Relaxed surfaces of La2YAl2Ga3O12 (I41/acd)

Miller indices refer to the conventional cell with roughly a = 12.4 Å, c = 12.4 Å. A slab's termination, or an adsorbate's site, needn't be the most stable one. Unless it was free, the lattice is the bulk crystal's, which may come from another functional.

A (110) slab (16 Al, 24 Ga, 16 La, 96 O and 8 Y atoms), relaxed in r2SCAN:
160
Lattice="10.7501 0 0 -3.5941 10.1315 0 0 0 33.2014" pbc="T T F"
O 5.743 8.643 7.684
O 7.268 5.761 8.173
Al 6.062 7.064 8.246
O 1.577 9.886 8.283
O 0.53 0.713 8.395
O 8.22 1.176 8.619
Ga 9.663 0 8.652
La -1.287 5.522 8.738
O 4.643 6.107 8.668
Ga 6.473 0.761 8.909
La 2.692 5.168 8.914
O -1.457 7.9 8.928
O 3.044 1.664 9.103
O 0.786 6.408 9.344
Al 1.328 1.791 9.415
O 0.986 3.541 9.368
Y -0.086 9.548 9.495
O 6.084 2.576 9.578
O 6.338 7.412 10.01
Ga 4.363 2.366 10.192
Y 6.178 5.055 10.274
Ga -2.665 7.789 10.29
O 4.016 4.119 10.629
O 5.98 10.079 10.647
O 6.629 0.004 10.713
O 8.362 5.969 10.72
La 4.338 8.208 10.997
La 8.222 1.894 11.051
O -1.114 3.873 11.084
Ga 1.004 6.808 11.138
O 0.956 1.64 11.23
Ga 0.628 3.517 11.234
O 2.754 6.285 11.153
O 4.174 1.04 11.421
O 0.799 8.618 11.405
O -2.251 9.102 11.443
O 7.248 4.013 12.07
O 5.153 6.045 12.114
Al 1.869 10.113 12.236
Al 7.093 10.09 12.165
Al 3.561 5.023 12.287
Al 8.868 5.096 12.269
O -0.137 6.081 12.41
O 1.857 4.055 12.467
O 5.903 8.744 12.903
O 6.637 1.334 12.962
O 9.571 1.249 13.061
O 2.996 8.83 13.094
La 2.615 1.831 13.185
O 4.447 3.591 13.223
Ga 6.254 3.097 13.329
O 8.007 6.487 13.256
Ga 6.206 6.974 13.324
La -0.848 8.253 13.268
O 4.238 0.025 13.765
O -2.476 10.097 13.751
O -1.279 4.269 13.888
O 3.011 5.821 13.935
Ga 9.827 2.518 14.407
Ga 2.673 7.578 14.427
Y 4.474 10.1 14.366
Y 0.867 5.056 14.483
O 0.834 2.769 14.915
O 0.91 7.337 14.945
O 6.693 3.588 15.064
O 5.785 6.518 15.073
Ga 4.444 0.627 15.499
O 3.336 2.109 15.543
La 4.443 4.399 15.525
La 8.029 5.699 15.533
Ga -2.713 9.491 15.487
O -1.62 7.997 15.583
O 8.709 1.788 15.69
O 3.78 8.313 15.715
O 6.231 0.964 15.868
O 6.251 9.137 15.852
O 2.19 4.414 16.424
O -0.471 5.696 16.427
Al 1.762 2.519 16.582
Al 7.136 2.513 16.594
Al -0.035 7.585 16.619
Al 5.339 7.579 16.608
O 1.326 0.63 16.774
O 0.393 9.48 16.777
O 8.048 4.071 17.35
O 4.434 6.03 17.334
O 5.577 3.248 17.486
O 6.911 6.854 17.512
O 0.177 2.931 17.618
La 9.826 0.633 17.669
Ga -0.916 4.426 17.715
Ga 2.647 5.693 17.703
O 1.539 7.175 17.658
La 2.646 9.465 17.676
O 7.582 1.453 18.128
O 4.895 8.653 18.137
O 2.707 2.271 18.256
O -0.963 7.834 18.287
Y -0.93 10.121 18.718
Ga 4.47 2.512 18.774
Y 6.271 5.034 18.835
Ga 8.03 7.583 18.794
O 4.808 0.755 19.267
O -3.076 9.334 19.314
O 2.441 5.091 19.437
O -0.678 5.031 19.45
O 9.804 1.421 19.946
Ga 8.003 1.909 19.877
La 0.949 3.187 19.933
Ga 4.457 8.162 19.873
La 0.818 6.896 20.016
O 2.65 8.657 19.978
O 4.793 3.764 20.107
O 7.774 6.315 20.141
O 4.84 6.4 20.24
O 7.701 3.679 20.298
O 0.06 9.121 20.734
O 1.66 1.015 20.791
Al 10.665 0.03 20.933
Al 1.763 10.089 20.914
Al 3.666 5.047 20.965
Al 8.89 5.025 21.037
O 6.95 0.98 21.088
O 5.451 9.079 21.132
O 2.596 3.553 21.796
O -0.454 4.036 21.758
O 2.377 6.106 21.78
O 4.551 1.219 22.048
O -0.841 6.706 21.971
Ga -1.169 8.583 21.967
Ga 2.801 1.743 22.064
O -2.911 8.939 22.117
La 6.135 3.142 22.205
La 6.425 6.96 22.15
O 10.159 0.903 22.482
O 4.832 5.07 22.488
O 7.777 5.013 22.554
O 2.219 9.185 22.573
Ga -0.868 2.724 22.911
Y 4.381 10.121 22.927
Ga 2.566 7.431 23.009
O 8.136 2.347 23.191
O 4.287 7.642 23.623
Y 1.711 4.482 23.707
Al -0.469 6.856 23.786
O -0.811 8.606 23.834
O 2.583 1.343 23.857
O 1.247 6.729 24.099
La 4.489 0.102 24.287
O 0.34 2.834 24.274
Ga 4.676 5.827 24.293
La 0.51 0.456 24.463
O 6.44 1.041 24.534
Ga 7.866 5.066 24.549
O 6.423 6.241 24.583
O -1.267 5.779 24.807
O 3.374 4.82 24.919
O 9.065 0.695 25.028
Al 7.859 1.999 24.955
O 7.54 3.577 25.517

A (110) slab (16 Al, 24 Ga, 16 La, 96 O and 8 Y atoms), relaxed in r2SCAN with the first 94 atoms held:
160
Lattice="10.7501 0 0 -3.5941 10.1315 0 0 0 33.8528" pbc="T T F"
O 8.078 2.28 12.059
O 4.453 7.851 12.059
O 2.245 1.467 12.21
O -0.464 8.664 12.21
La 4.486 0.628 12.666
Ga 4.474 4.433 12.657
Ga 8.057 5.699 12.657
La -2.705 9.503 12.666
O 5.553 2.928 12.767
O 6.978 7.204 12.767
O 0.219 3.248 12.862
O 1.562 6.883 12.862
O 2.682 4.095 13.017
O -0.902 6.036 13.017
O 6.733 0.644 13.583
O 5.798 9.487 13.583
Al 1.789 2.533 13.754
Al 7.164 2.533 13.754
Al -0.008 7.599 13.754
Al 5.367 7.599 13.754
O 7.595 4.422 13.926
O 4.936 5.71 13.926
O 0.896 0.97 14.492
O 0.885 9.161 14.492
O 3.359 1.817 14.647
O -1.578 8.314 14.647
O 8.775 2.138 14.742
O 3.756 7.993 14.742
La -0.908 4.438 14.843
La 2.689 5.694 14.843
Ga 9.854 0.633 14.851
Ga 2.677 9.499 14.851
O 1.333 3.599 15.298
O 0.448 6.533 15.298
O 6.25 2.785 15.449
O 6.281 7.346 15.449
Y 2.688 0 15.95
Ga 4.477 2.533 15.95
Y 6.266 5.066 15.95
Ga -2.696 7.599 15.95
O 4.122 4.288 16.45
O 8.409 5.843 16.45
O 9.593 0.074 16.601
O 2.938 10.058 16.601
Ga 0.893 3.166 17.048
Ga 0.888 6.966 17.048
La 8.053 1.905 17.056
La 4.478 8.227 17.056
O -0.886 3.679 17.157
O 2.667 6.452 17.157
O 4.176 1.24 17.252
O -2.395 8.891 17.252
O 1.174 1.364 17.407
O 0.607 8.767 17.407
O 7.317 4.028 17.973
O 5.214 6.104 17.973
Al 0 0 18.145
Al 5.375 0 18.145
Al -1.797 5.066 18.145
Al 3.578 5.066 18.145
O 1.942 4.028 18.316
O -0.161 6.104 18.316
O 6.549 1.364 18.882
O 5.982 8.767 18.882
O 9.551 1.24 19.037
O 2.98 8.891 19.037
O 4.489 3.679 19.132
O 8.042 6.452 19.132
La 2.678 1.905 19.233
Ga 6.268 3.166 19.242
Ga 6.263 6.966 19.242
La -0.897 8.227 19.233
O 4.218 0.074 19.689
O -2.437 10.058 19.689
O -1.253 4.288 19.84
O 3.034 5.843 19.84
Y 8.063 0 20.34
Ga -0.899 2.533 20.34
Y 0.89 5.066 20.34
Ga 2.679 7.599 20.34
O 0.875 2.785 20.84
O 0.906 7.346 20.84
O 6.708 3.599 20.991
O 5.823 6.533 20.991
Ga 4.479 0.633 21.438
La 4.467 4.438 21.446
La 8.064 5.694 21.446
Ga -2.698 9.499 21.438
O 3.4 2.138 21.547
O -1.62 7.993 21.547
O 8.734 1.817 21.642
O 3.797 8.314 21.642
O 6.271 0.97 21.798
O 6.26 9.161 21.798
O -0.574 4.998 7.954
O 2.355 5.134 7.954
La 0.866 3.226 8.18
La 0.914 6.905 8.18
O 10.008 1.279 8.294
Ga 8.221 1.614 8.29
Ga 4.31 8.517 8.29
O 2.523 8.852 8.294
O 8.019 3.455 8.793
O 4.512 6.676 8.793
O 1.507 1.164 9.308
O 0.274 8.968 9.308
Al -0.014 0.164 9.548
Al -1.581 4.817 9.461
Al 3.362 5.314 9.461
Al 1.795 9.967 9.548
O 6.984 0.965 9.576
O 5.547 9.166 9.576
O 2.428 3.731 10.077
O -0.647 6.401 10.077
O 4.478 1.386 10.208
O -2.697 8.745 10.208
O -0.447 3.712 10.312
O 2.228 6.42 10.312
La 6.369 3.125 10.422
La 6.162 7.007 10.422
Ga 2.687 1.93 10.453
Ga -0.906 8.202 10.453
O 4.705 4.947 10.804
O 7.826 5.185 10.804
O 10.177 0.764 11.179
O 2.355 9.367 11.179
Ga -0.886 2.511 11.637
Y 0.89 5.066 11.611
Ga 2.667 7.621 11.637
Y 8.063 0 11.702
O 2.181 4.482 22.344
O -0.4 5.65 22.344
O 1.327 0.679 22.641
Al 7.16 2.444 22.567
Al 1.787 2.531 22.61
Al -0.006 7.6 22.61
Al 5.371 7.687 22.567
O 0.454 9.452 22.641
O 5.626 3.224 23.331
O 8.108 4.09 23.335
O 4.423 6.041 23.335
O 6.905 6.907 23.331
Ga -0.838 4.214 23.386
Ga 2.619 5.917 23.386
O 0.22 2.859 23.633
O 1.56 7.273 23.633
La 9.811 0.579 23.873
La 2.72 9.553 23.873
O 7.652 1.39 24.008
O 4.879 8.742 24.008
O 2.766 2.278 24.13
O -0.985 7.853 24.13
Y 2.688 0 24.369
Ga 4.505 2.498 24.727
Y 6.266 5.066 24.694
Ga 8.026 7.633 24.727
O 4.72 0.694 25.092
O -2.939 9.437 25.092
O 4.86 3.91 25.801
O 7.671 6.221 25.801

A (100) slab (16 Al, 24 Ga, 16 La, 96 O and 8 Y atoms), relaxed in r2SCAN with the first 68 atoms held:
160
Lattice="12.4038 0 0 0 12.4178 0 0 0 28.0697" pbc="T T F"
O 6.523 1.83 11.922
O 0.321 4.379 11.922
O 5.881 8.039 11.922
O 12.083 10.588 11.922
O 10.612 0.643 12.089
O 4.41 5.566 12.089
O 1.792 6.852 12.089
O 7.994 11.775 12.089
Al 0 0 12.489
Al 6.202 0 12.489
Ga 1.55 3.104 12.489
Y 4.651 3.104 12.489
Ga 7.752 3.104 12.489
Y 10.853 3.104 12.489
Al 0 6.209 12.489
Al 6.202 6.209 12.489
Y 1.55 9.313 12.489
Ga 4.651 9.313 12.489
Y 7.752 9.313 12.489
Ga 10.853 9.313 12.489
O 4.41 0.643 12.89
O 10.612 5.566 12.89
O 7.994 6.852 12.89
O 1.792 11.775 12.89
O 0.321 1.83 13.057
O 6.523 4.379 13.057
O 12.083 8.039 13.057
O 5.881 10.588 13.057
O 8.982 2.537 13.764
O 2.78 3.672 13.764
O 3.422 8.746 13.764
O 9.624 9.881 13.764
Ga 3.101 0 14.041
La 9.303 0 14.029
La 3.101 6.209 14.029
Ga 9.303 6.209 14.041
O 6.809 0.393 14.279
O 0.607 5.815 14.279
O 5.595 6.602 14.279
O 11.797 12.024 14.279
O 4.893 2.704 14.951
O 11.094 3.505 14.951
O 7.511 8.913 14.951
O 1.309 9.713 14.951
O 2.494 1.314 15.2
O 8.696 4.895 15.2
O 9.91 7.523 15.2
O 3.708 11.103 15.2
La 0 1.565 15.594
Ga 6.202 1.553 15.594
Al 3.101 3.104 15.594
Al 9.303 3.104 15.594
La 6.202 4.644 15.594
Ga 0 4.656 15.594
La 0 7.774 15.594
Ga 6.202 7.762 15.594
Al 3.101 9.313 15.594
Al 9.303 9.313 15.594
Ga 0 10.865 15.594
La 6.202 10.853 15.594
O 9.91 1.314 15.987
O 3.708 4.895 15.987
O 2.494 7.523 15.987
O 8.696 11.103 15.987
O 7.511 2.704 16.237
O 1.309 3.505 16.237
O 4.893 8.913 16.237
O 11.094 9.713 16.237
La 9.17 12.326 7.771
Ga 2.232 1.142 8.104
O 5.793 5.75 8.086
O 0.449 6.596 8.064
O 11.35 0.36 8.156
O 6.961 11.983 8.189
O 0.988 2.395 8.419
O 3.757 1.947 8.632
O 2.123 11.871 8.559
O 7.624 3.381 8.934
O 4.687 9.813 8.893
O 10.067 4.707 9.037
O 8.565 7.741 9.015
O 11.044 9.014 8.989
La 6.182 7.656 9.144
La 0.042 4.746 9.155
Ga 12.4 7.771 9.307
La 12.329 10.873 9.332
Ga 12.111 1.47 9.439
La 6.291 1.579 9.393
Ga 6.377 4.691 9.374
Ga 6.126 10.843 9.441
O 8.84 1.291 9.618
Al 9.326 3.214 9.638
Al 9.264 9.228 9.64
O 9.709 11.077 9.631
Al 3.39 3.328 9.725
Al 3.261 9.097 9.694
O 2.506 4.797 9.762
O 3.779 7.471 9.845
O 1.443 9.062 9.773
O 7.436 9.767 10.112
O 11.053 2.684 10.18
O 5.077 3.538 10.201
O 0.559 0.378 10.7
O 6.865 5.86 10.72
La 9.333 6.234 10.693
O 11.852 6.636 10.697
O 5.515 12.11 10.685
Ga 3.09 6.159 10.86
La 3.072 12.389 10.919
Ga 9.296 12.409 10.922
O 2.805 2.465 11.21
O 8.974 3.702 11.312
O 9.603 8.748 11.316
O 3.379 9.961 11.279
O 5.54 0.386 16.818
O 0.632 12.028 16.832
O 11.764 5.832 16.859
O 6.867 6.605 16.86
La 9.33 6.103 17.146
Ga 3.098 6.211 17.157
Ga 9.3 0.003 17.258
La 3.095 0.022 17.423
O 3.466 2.602 17.427
O 9.616 3.741 17.37
O 9.01 8.707 17.411
O 2.747 9.861 17.408
O 11.908 1.856 18.118
O 6.696 10.583 18.141
O 0.245 8.048 18.191
O 7.9 0.573 18.292
O 6.055 4.451 18.348
O 10.668 11.776 18.321
O 1.761 5.842 18.425
O 4.437 6.599 18.406
Al 0.024 0.007 18.507
Al 6.142 0.046 18.503
Al 12.325 6.139 18.539
Al 6.292 6.322 18.54
Y 1.528 3.038 18.619
Y 4.623 9.413 18.625
Y 10.898 9.57 18.559
Y 7.81 2.774 18.658
Ga 7.732 9.206 18.676
Ga 1.557 9.298 18.74
Ga 4.683 3.167 18.758
Ga 10.791 3.187 18.808
O 1.582 0.863 18.989
O 4.609 11.57 18.985
O 5.806 1.773 19.188
O 12.189 4.416 19.168
O 6.35 8.057 19.184
O 0.371 10.645 19.182
O 7.973 6.007 19.322
O 10.756 6.783 19.285
O 3.389 3.971 19.847
O 2.819 8.485 19.847
O 9.461 2.862 19.947
Ga 9.156 7.167 19.986
O 9.055 8.97 20.059
La 3.116 6.208 20.242

A (001) slab (16 Al, 24 Ga, 16 La, 96 O and 8 Y atoms), relaxed in r2SCAN with the first 68 atoms held:
160
Lattice="12.4178 0 0 0 12.4178 0 0 0 28.0438" pbc="T T F"
O 3.498 1.314 11.864
O 8.92 4.895 11.864
O 2.711 7.523 11.864
O 9.707 11.103 11.864
O 7.484 2.537 12.15
O 4.934 3.672 12.15
O 11.143 8.746 12.15
O 1.275 9.881 12.15
La 1.539 0 12.471
Ga 4.657 0 12.471
La 7.748 0 12.471
Ga 10.866 0 12.471
Al 3.104 3.104 12.471
Al 9.313 3.104 12.471
Ga 1.551 6.209 12.471
La 4.669 6.209 12.471
Ga 7.76 6.209 12.471
La 10.878 6.209 12.471
Al 3.104 9.313 12.471
Al 9.313 9.313 12.471
O 1.275 2.537 12.793
O 11.143 3.672 12.793
O 4.934 8.746 12.793
O 7.484 9.881 12.793
O 9.707 1.314 13.079
O 2.711 4.895 13.079
O 8.92 7.523 13.079
O 3.498 11.103 13.079
O 5.809 0.643 13.781
O 6.609 5.566 13.781
O 0.4 6.852 13.781
O 12.018 11.775 13.781
Ga 0 3.104 14.022
Y 6.209 3.104 14.022
Y 0 9.313 14.022
Ga 6.209 9.313 14.022
O 3.747 2.704 14.263
O 8.671 3.505 14.263
O 2.462 8.913 14.263
O 9.956 9.713 14.263
O 1.79 0.393 14.965
O 10.628 5.815 14.965
O 4.419 6.602 14.965
O 7.999 12.024 14.965
O 11.85 1.83 15.251
O 0.567 4.379 15.251
O 6.776 8.039 15.251
O 5.642 10.588 15.251
Al 0 0 15.572
Al 6.209 0 15.572
Ga 3.104 1.553 15.572
La 9.313 1.565 15.572
La 3.104 4.644 15.572
Ga 9.313 4.656 15.572
Al 0 6.209 15.572
Al 6.209 6.209 15.572
Ga 3.104 7.762 15.572
La 9.313 7.774 15.572
La 3.104 10.853 15.572
Ga 9.313 10.865 15.572
O 6.776 1.83 15.894
O 5.642 4.379 15.894
O 11.85 8.039 15.894
O 0.567 10.588 15.894
O 4.419 0.393 16.18
O 7.999 5.815 16.18
O 1.79 6.602 16.18
O 10.628 12.024 16.18
O 10.492 2.804 7.825
O 1.925 3.405 7.825
Ga 0 3.104 8.044
O 10.268 8.895 8.133
Y 0 9.313 8.085
O 2.15 9.731 8.133
O 10.878 0.098 8.665
O 1.54 6.111 8.665
O 8.05 6.591 8.788
O 4.368 12.036 8.788
Ga 9.843 1.56 9.123
Ga 2.575 4.649 9.123
O 0.49 1.73 9.164
O 11.928 4.479 9.164
O 5.516 7.809 9.206
O 6.901 10.817 9.206
La 3.142 1.636 9.272
La 9.276 4.572 9.272
La 3.211 7.732 9.262
Ga 9.358 7.778 9.31
Ga 3.06 10.848 9.31
La 9.207 10.895 9.262
Al 6.403 6.273 9.535
Al 6.015 12.353 9.535
Al 12.405 0.043 9.604
O 8.271 0.669 9.562
O 4.147 5.54 9.562
Al 0.013 6.166 9.604
O 0.385 8.006 9.732
O 12.033 10.62 9.732
O 5.588 1.712 9.751
O 6.83 4.497 9.751
O 10.619 6.514 9.891
O 1.799 12.113 9.891
O 10.031 2.738 10.63
O 2.387 3.471 10.63
O 8.71 8.922 10.636
O 3.708 9.705 10.636
Y 6.209 9.313 10.743
Ga 6.209 3.104 10.81
Y 0 3.104 10.992
Ga 0 9.313 10.985
O 12.006 0.673 11.243
O 0.411 5.536 11.243
O 6.61 6.871 11.241
O 5.808 11.756 11.241
O 2.429 2.701 16.788
O 9.989 3.508 16.788
O 3.897 8.92 16.808
O 8.52 9.707 16.808
Ga 6.209 3.104 17.085
Y 6.209 9.313 17.072
Ga 0 9.313 17.207
Y 0 3.104 17.275
O 0.434 0.608 17.351
O 11.984 5.6 17.351
O 5.841 6.827 17.392
O 6.577 11.8 17.392
O 8.913 1.335 18.118
O 3.505 4.874 18.118
O 9.624 7.548 18.188
O 1.437 8.725 18.187
O 10.981 9.902 18.187
O 2.794 11.079 18.188
O 4.889 2.658 18.377
O 7.529 3.551 18.377
Al 2.928 3.091 18.456
Al 9.49 3.118 18.456
Al 3.146 9.202 18.451
Al 9.272 9.424 18.451
Ga 7.766 0.026 18.71
Ga 1.575 0.055 18.726
La 4.67 0.079 18.683
La 7.748 6.13 18.683
Ga 4.651 6.183 18.71
Ga 10.843 6.154 18.726
La 1.438 6.302 18.831
La 10.98 12.325 18.831
O 11.057 2.39 18.891
O 1.36 3.819 18.891
O 7.498 8.68 19.071
O 4.92 9.947 19.071
O 2.812 1.4 19.172
O 9.606 4.808 19.172
O 3.583 7.582 19.262
O 8.835 11.045 19.262
O 6.612 0.931 19.904
O 5.806 5.278 19.904
Y 6.209 3.104 19.991
O 12.004 6.635 19.995
O 0.414 11.992 19.995
Ga 6.209 9.313 20.186

A (101) slab (16 Al, 24 Ga, 16 La, 96 O and 8 Y atoms), relaxed in r2SCAN with the first 92 atoms held:
160
Lattice="10.7501 0 0 3.578 10.1372 0 0 0 33.9285" pbc="T T F"
O 13.433 9.986 12.064
O 7.611 6.173 12.208
O 8.425 9.069 12.238
Ga 2.701 1.911 12.661
Ga 9.868 3.179 12.661
O 10.985 4.664 12.692
La 9.858 6.975 12.652
Y 6.282 8.247 12.661
O 1.652 0.381 12.773
O 7.027 0.679 12.945
O 5.569 4.422 12.923
O 4.48 1.56 13.051
O 8.095 3.486 13.13
O 12.099 6.95 13.607
O 4.138 8.292 13.585
Al 0.016 0.011 13.758
Al 5.391 0.011 13.758
Al 1.805 5.08 13.758
Al 7.18 5.08 13.758
O 10.222 1.868 13.932
O 2.261 3.21 13.91
O 6.266 6.674 14.386
O 9.88 8.6 14.466
O 8.792 5.738 14.594
O 7.333 9.481 14.572
O 12.708 9.779 14.743
O 3.375 5.496 14.824
Y 8.079 1.913 14.855
La 4.502 3.185 14.864
Ga 4.493 6.981 14.855
Ga 11.659 8.249 14.856
O 5.935 1.091 15.279
O 6.749 3.987 15.309
O 0.927 0.174 15.453
O 11.662 4.938 15.48
Ga 2.706 0.012 15.952
La 0.905 2.558 15.952
Ga 9.87 5.081 15.952
La 8.069 7.626 15.952
O 9.408 3.344 16.424
O 3.146 1.744 16.451
O 4.192 7.464 16.626
O 11.94 7.66 16.596
Ga 6.29 0.647 17.049
Ga 6.287 4.448 17.049
Y 2.704 5.716 17.049
La 13.444 9.512 17.04
O 8.063 1.207 17.08
O 4.496 3.968 17.161
O 9.609 6.317 17.311
O 6.565 8.938 17.333
O 6.548 6.243 17.438
O 9.567 9.01 17.518
O 10.589 1.496 17.995
O 2.032 3.679 17.972
Al 3.602 2.549 18.146
Al 8.977 2.549 18.146
Al 5.391 7.617 18.146
Al 10.766 7.617 18.146
O 5.172 1.418 18.32
O 7.366 3.601 18.298
O 11.965 6.224 18.774
O 4.234 8.991 18.854
O 4.217 6.297 18.959
O 11.923 8.918 18.982
O 2.709 1.129 19.131
Ga 0.917 0.649 19.244
O 9.892 3.891 19.212
Ga 11.665 4.45 19.243
Y 8.079 9.519 19.243
La 8.088 5.722 19.252
O 9.592 7.574 19.696
O 6.59 7.771 19.666
O 4.059 3.353 19.841
O 8.546 1.753 19.868
Ga 8.084 0.016 20.34
La 6.299 2.54 20.34
Ga 4.498 5.085 20.34
La 2.713 7.608 20.34
O 6.293 0.159 20.812
O 6.277 4.923 20.839
O 0.455 1.11 20.984
O 12.02 4.006 21.014
La 2.702 1.912 21.428
Y 9.876 3.184 21.437
Ga 9.873 6.985 21.436
Ga 6.29 8.253 21.437
O 8.824 5.456 21.549
O 7.407 9.739 21.468
O 3.449 5.753 21.721
O 12.741 9.496 21.699
O 11.652 6.634 21.826
O 7.664 2.383 7.981
O 4.818 2.526 7.998
La 6.197 4.361 8.14
Ga 2.703 5.823 8.095
O 11.489 8.938 8.268
Y 6.27 0.768 8.419
O 4.526 6.218 8.426
Ga 13.176 9.398 8.497
O 9.971 1.032 8.769
O 2.485 4.003 8.863
O 6.9 6.448 9.232
O 9.243 8.808 9.258
Al 8.767 2.34 9.428
O 3.815 8.651 9.426
Al 3.739 2.783 9.457
Al 5.366 7.384 9.54
Al 10.741 7.736 9.517
O 12.279 6.561 9.575
O 7.837 3.906 10.01
O 4.681 1.146 10.066
O 9.851 6.204 10.22
O 7.692 1.119 10.257
O 4.878 3.935 10.26
O 6.248 8.93 10.328
Ga 8.059 5.708 10.425
La 0.87 0.665 10.454
Y 11.812 4.507 10.483
Ga 8.039 9.472 10.456
O 10.147 2.764 10.766
O 2.442 2.448 10.864
O 11.234 8.424 11.143
O 4.94 6.848 11.23
La 6.287 2.55 11.631
Ga 4.508 5.105 11.622
La 2.699 7.59 11.638
Ga 11.647 10.124 11.664
O 2.699 5.198 12.018
O 4.518 8.532 21.812
O 7.699 3.186 22.339
O 4.97 1.958 22.422
Al 3.584 10.096 22.549
Al 7.188 5.118 22.608
Al 12.553 5.137 22.602
Al 8.954 10.085 22.62
O 6.675 6.942 22.654
O 9.459 8.261 22.696
O 9.819 1.599 23.207
O 1.552 0.694 23.292
Ga 8.02 1.678 23.319
O 2.739 3.528 23.324
O 10.974 4.349 23.301
Ga 4.541 3.456 23.384
O 6.947 0.344 23.631
O 5.578 4.834 23.619
Y 4.411 7.058 23.66
La 11.756 8.156 23.893
O 2.378 6.236 23.979
O 3.167 8.974 23.969
O 8.147 5.283 24.145
O 7.906 9.872 24.114
La 8.027 7.57 24.645
Ga 9.892 5.074 24.667
Ga 6.145 10.027 24.65
La 0.893 2.514 24.911
O 5.775 8.249 25.011
O 10.235 6.826 25.15
O 2.295 1.181 25.909
O 10.133 3.729 25.876
